Relaxed crystal structures

ScAlSe3 (Pnma), relaxed in r2SCAN:
{"group": "Pnma", "cell": {"a": 10.578, "b": 3.862, "c": 12.897}, "sites": [["Sc", "4c", 0.1015, 0.25, 0.1149], ["Al", "4c", 0.27, 0.25, 0.7967], ["Se", "4c", 0.0832, 0.25, 0.901], ["Se", "4c", 0.098, 0.25, 0.3279], ["Se", "4c", 0.2259, 0.25, 0.616]]}

ScGaS3 (Pnma), relaxed in r2SCAN:
{"group": "Pnma", "cell": {"a": 10.077, "b": 3.709, "c": 12.348}, "sites": [["Sc", "4c", 0.1031, 0.25, 0.1148], ["Ga", "4c", 0.2689, 0.25, 0.7996], ["S", "4c", 0.0816, 0.25, 0.9017], ["S", "4c", 0.0995, 0.25, 0.3268], ["S", "4c", 0.2276, 0.25, 0.6181]]}

ScInS3 (Pnma), relaxed in r2SCAN:
{"group": "Pnma", "cell": {"a": 10.433, "b": 3.862, "c": 12.742}, "sites": [["Sc", "4c", 0.1029, 0.25, 0.109], ["In", "4c", 0.2704, 0.25, 0.801], ["S", "4c", 0.0734, 0.25, 0.9045], ["S", "4c", 0.0834, 0.25, 0.315], ["S", "4c", 0.2387, 0.25, 0.6069]]}

BeSc2GeS6 (P21/c), relaxed in r2SCAN:
{"group": "P2_1/c", "cell": {"a": 7.27, "b": 12.1, "c": 9.922, "beta": 89.96}, "sites": [["Sc", "4e", 0.1131, 0.1138, 0.1021], ["Sc", "4e", 0.6378, 0.1236, 0.1007], ["Be", "4e", 0.1229, 0.7971, 0.264], ["Ge", "4e", 0.6272, 0.8041, 0.2727], ["S", "4e", 0.1248, 0.897, 0.0899], ["S", "4e", 0.6241, 0.904, 0.0835], ["S", "4e", 0.1186, 0.3312, 0.1062], ["S", "4e", 0.6297, 0.3358, 0.1079], ["S", "4e", 0.1262, 0.6283, 0.2241], ["S", "4e", 0.624, 0.6249, 0.225]]}

ScGaS3 (Cmc21), relaxed in r2SCAN:
{"group": "Cmc2_1", "cell": {"a": 3.715, "b": 19.802, "c": 6.126}, "sites": [["Sc", "4a", 0, 0.1702, 0.25], ["Ga", "4a", 0, 0.6167, 0.8202], ["S", "4a", 0, 0.0681, -0.0251], ["S", "4a", 0, 0.7213, -0.0035], ["S", "4a", 0, 0.6126, 0.4565]]}

ScBS3 (R-3), relaxed in r2SCAN:
{"group": "R-3", "cell": {"a": 5.999, "c": 19.601}, "sites": [["Sc", "6c", 0, 0, 0.3334], ["B", "6c", 0, 0, 0.0731], ["S", "18f", 0.305, -0.0002, 0.0785]]}

ScBS3 (Pnma), relaxed in r2SCAN:
{"group": "Pnma", "cell": {"a": 9.679, "b": 3.401, "c": 11.615}, "sites": [["Sc", "4c", 0.0988, 0.25, 0.1308], ["B", "4c", 0.2615, 0.25, 0.8055], ["S", "4c", 0.0984, 0.25, 0.9008], ["S", "4c", 0.1259, 0.25, 0.347], ["S", "4c", 0.2158, 0.25, 0.6465]]}
